Relaxed structures: AlAs/AlAs0.625Sb0.375 on AlAs0.9375Sb0.0625(001)

Each layer is strained to the substrate's lattice, and an alloy is one quasirandom cell.

Bulk AlAs0.625Sb0.375, strained in its (001) plane (AlAs0.625Sb0.375), relaxed in r2SCAN+rVV10:
{"group": "Pm", "cell": {"a": 8.057, "b": 8.057, "c": 11.989, "beta": 90.0}, "sites": [["Al", "1a", 0.0005, 0, 0.0812], ["Al", "1a", 0.0137, 0, 0.5672], ["Al", "1a", 0.4836, 0, 0.5519], ["Al", "1a", 0.4993, 0, 0.078], ["Al", "1b", 0.0017, 0.5, 0.5581], ["Al", "1b", 0.0123, 0.5, 0.0712], ["Al", "1b", 0.486, 0.5, 0.0684], ["Al", "1b", 0.5005, 0.5, 0.5428], ["Al", "2c", 0.238, 0.2644, 0.8151], ["Al", "2c", 0.2475, 0.2512, 0.3145], ["Al", "2c", 0.7516, 0.2636, 0.306], ["Al", "2c", 0.7642, 0.25, 0.8046], ["As", "1a", 0.2424, 0, 0.4316], ["As", "1b", 0.2453, 0.5, 0.4328], ["As", "1b", 0.2457, 0.5, 0.9429], ["As", "1b", 0.7562, 0.5, 0.433], ["As", "2c", 0.0039, 0.2549, 0.1923], ["As", "2c", 0.0064, 0.2545, 0.6822], ["As", "2c", 0.4954, 0.2548, 0.1927], ["Sb", "1a", 0.2467, 0, 0.9418], ["Sb", "1a", 0.7533, 0, 0.9423], ["Sb", "1a", 0.7544, 0, 0.4335], ["Sb", "1b", 0.7524, 0.5, 0.9418], ["Sb", "2c", 0.496, 0.2547, 0.6833]]}

A superlattice of the two layers (48 Al, 41 As and 7 Sb atoms), relaxed in r2SCAN:
96
Lattice="8.0568 0 0 0 8.0568 0 0 0 34.8889" pbc="T T T"
Al 0 0.005 0.639
Al 4.028 0.087 0.712
Al 4.028 3.941 0.727
Al 0 4.023 0.655
As 1.995 0.014 2.098
As 6.062 0.014 2.098
As 1.995 4.012 2.109
As 6.062 4.012 2.109
Al 1.993 2.011 3.538
Al 6.064 2.011 3.538
Al 2.014 6.044 3.508
Al 6.043 6.044 3.508
As 4.028 2.012 4.933
As 0 6.043 4.933
As 4.028 6.043 4.928
As 0 2.012 4.972
Al 0 4.036 6.367
Al 4.028 4.028 6.353
Al 0 8.047 6.369
Al 4.028 8.055 6.355
As 2.017 4.03 7.78
As 6.039 4.03 7.78
As 2.017 8.053 7.78
As 6.039 8.053 7.78
Al 2.015 2.013 9.197
Al 6.042 2.013 9.197
Al 2.016 6.042 9.201
Al 6.041 6.042 9.201
As 0 2.012 10.617
As 4.028 2.012 10.618
As 0 6.043 10.618
As 4.028 6.043 10.617
Al 0 4.028 12.036
Al 4.028 4.03 12.032
Al 0 8.056 12.042
Al 4.028 8.053 12.039
As 2.017 4.031 13.451
As 6.04 4.031 13.451
As 2.017 8.052 13.461
As 6.04 8.052 13.461
Al 2.025 2.018 14.868
Al 6.032 2.018 14.868
Al 2.015 6.036 14.883
Al 6.042 6.036 14.883
As 0 2.023 16.264
As 4.028 2.023 16.305
As 0 6.031 16.304
As 4.028 6.032 16.309
Al 0 0.019 17.679
Al 4.028 -0.001 17.712
Al 0 4.004 17.717
Al 4.028 4.027 17.748
As 1.999 0.017 19.106
As 6.058 0.017 19.106
As 1.999 4.009 19.162
As 6.058 4.009 19.162
Al 1.931 6.068 20.52
Al 6.126 6.068 20.52
Al 2.008 1.985 20.589
Al 6.049 1.985 20.589
As 4.028 1.946 22.013
As 0 1.972 22.018
As 0 6.099 22.022
Sb 4.028 6.08 22.08
Al 0 4.034 23.35
Al 0 0.015 23.541
Al 4.028 3.882 23.476
Al 4.028 0.119 23.667
As 1.974 0.056 25.044
As 6.082 0.056 25.044
Sb 1.972 3.995 25.055
Sb 6.085 3.995 25.055
Al 2.015 6.161 26.518
Al 6.042 6.161 26.518
Al 1.896 1.917 26.648
Al 6.16 1.917 26.648
As 0 1.967 28.187
Sb 4.028 1.979 28.177
Sb 0 6.07 28.173
Sb 4.028 6.081 28.182
Al 0 3.911 29.679
Al 0 0.099 29.753
Al 4.028 4.023 29.801
Al 4.028 0.007 29.876
As 1.971 0.037 31.225
As 6.086 0.037 31.225
As 1.971 3.987 31.171
As 6.085 3.987 31.171
Al 1.891 6.029 32.559
Al 6.166 6.029 32.559
Al 2.005 2.025 32.681
Al 6.051 2.025 32.681
As 0 2.022 34.112
As 4.028 2.022 34.101
As 0 6.034 34.109
Sb 4.028 6.033 34.058
